Relaxed crystal structures

Sr4O2(SO4)S (P1), relaxed in r2SCAN:
{"group": "P1", "cell": {"a": 6.614, "b": 6.51, "c": 30.613, "alpha": 89.04, "beta": 88.66, "gamma": 102.09}, "sites": [["Sr", "1a", 0, 0, 0.002], ["Sr", "1a", 0.4937, 0.4986, -0.0015], ["O", "1a", 0.2511, 0.7569, 0.9936], ["O", "1a", 0.7484, 0.2476, -0.0027], ["Sr", "1a", 0.4932, 0.9956, 0.0412], ["Sr", "1a", 0.9929, 0.4975, 0.04], ["O", "1a", 0.2426, 0.2471, 0.0456], ["O", "1a", 0.7399, 0.7428, 0.045], ["Sr", "1a", 0.2287, 0.2364, 0.1241], ["Sr", "1a", 0.7287, 0.7323, 0.1238], ["S", "1a", 0.2287, 0.7375, 0.1235], ["S", "1a", 0.7327, 0.2347, 0.1241], ["Sr", "1a", 0.4703, 0.978, 0.2067], ["Sr", "1a", 0.97, 0.4772, 0.2066], ["O", "1a", 0.2213, 0.2286, 0.2036], ["O", "1a", 0.7198, 0.7272, 0.2033], ["Sr", "1a", 0.9643, 0.9727, 0.2475], ["Sr", "1a", 0.4657, 0.4742, 0.2483], ["O", "1a", 0.2133, 0.7223, 0.2513], ["O", "1a", 0.7148, 0.2227, 0.2519], ["Sr", "1a", 0.195, 0.7107, 0.3304], ["Sr", "1a", 0.703, 0.2085, 0.3308], ["S", "1a", 0.2052, 0.2118, 0.3311], ["S", "1a", 0.703, 0.7159, 0.3297], ["Sr", "1a", 0.9539, 0.9667, 0.4143], ["Sr", "1a", 0.4428, 0.4537, 0.4122], ["O", "1a", 0.1904, 0.7043, 0.4098], ["O", "1a", 0.6983, 0.2087, 0.4117], ["Sr", "1a", 0.4478, 0.9377, 0.452], ["Sr", "1a", 0.9297, 0.4666, 0.4556], ["O", "1a", 0.2001, 0.207, 0.4617], ["O", "1a", 0.6929, 0.7039, 0.4517], ["Sr", "1a", 0.2515, 0.7811, 0.9162], ["Sr", "1a", 0.7865, 0.2608, 0.9208], ["S", "1a", 0.2454, 0.2678, 0.9215], ["S", "1a", 0.7706, 0.7434, 0.9216], ["Sr", "1a", 0.2311, 0.2656, 0.5386], ["S", "1a", 0.242, 0.7826, 0.5498], ["O", "1a", 0.1958, 0.632, 0.514], ["O", "1a", 0.2982, 0.6757, 0.589], ["O", "1a", 0.4258, 0.9492, 0.5364], ["O", "1a", 0.0668, 0.8842, 0.5576], ["Sr", "1a", 0.703, 0.8137, 0.5868], ["S", "1a", 0.7391, 0.3255, 0.5837], ["O", "1a", 0.6418, 0.1663, 0.617], ["O", "1a", 0.8457, 0.219, 0.5504], ["O", "1a", 0.8837, 0.4992, 0.6037], ["O", "1a", 0.5845, 0.423, 0.5615], ["Sr", "1a", 0.1377, 0.5797, 0.6664], ["S", "1a", 0.1119, 0.0779, 0.6635], ["O", "1a", 0.1764, 0.2352, 0.6282], ["O", "1a", 1.0409, 0.1849, 0.7019], ["O", "1a", 0.9359, 0.9098, 0.6511], ["O", "1a", 0.281, 0.9737, 0.6749], ["Sr", "1a", 0.6349, 0.0784, 0.7027], ["S", "1a", 0.6043, 0.5755, 0.7057], ["O", "1a", 0.6615, 0.7282, 0.7406], ["O", "1a", 0.5458, 0.6896, 0.6669], ["O", "1a", 0.4221, 0.4093, 0.7184], ["O", "1a", 0.7757, 0.4717, 0.6953], ["Sr", "1a", 0.1827, 0.2941, 0.7855], ["S", "1a", 0.2191, 0.8029, 0.7878], ["O", "1a", 0.1132, 0.6529, 0.7558], ["O", "1a", 0.3209, 0.6831, 0.8194], ["O", "1a", 0.3663, 0.9773, 0.7662], ["O", "1a", 0.0706, 0.9009, 0.813], ["Sr", "1a", 0.7081, 0.7368, 0.826], ["S", "1a", 0.7045, 0.2441, 0.8182], ["O", "1a", 0.6191, 0.0781, 0.851], ["O", "1a", 0.7848, 0.1485, 0.7798], ["O", "1a", 0.8812, 0.394, 0.8371], ["O", "1a", 0.5489, 0.3646, 0.8064]]}

Sr4O2(SO4)S (P-1), relaxed in r2SCAN:
{"group": "P-1", "cell": {"a": 4.416, "b": 9.784, "c": 10.72, "alpha": 116.06, "beta": 90.27, "gamma": 90.2}, "sites": [["Sr", "2i", 0.2234, 0.2681, 0.334], ["Sr", "2i", 0.2311, 0.8173, 0.3482], ["Sr", "2i", 0.2494, 0.392, 0.0274], ["Sr", "2i", 0.2548, 0.8938, 0.043], ["S", "2i", 0.2605, 0.9707, 0.6832], ["S", "2i", 0.3498, 0.4681, 0.6801], ["O", "2i", 0.2331, 0.5274, 0.8223], ["O", "2i", 0.2472, 0.1663, 0.0837], ["O", "2i", 0.2506, 0.6792, 0.1043], ["O", "2i", 0.2527, 0.307, 0.5964], ["O", "2i", 0.2536, 0.5635, 0.6118], ["O", "2i", 0.3154, 0.5286, 0.3124]]}
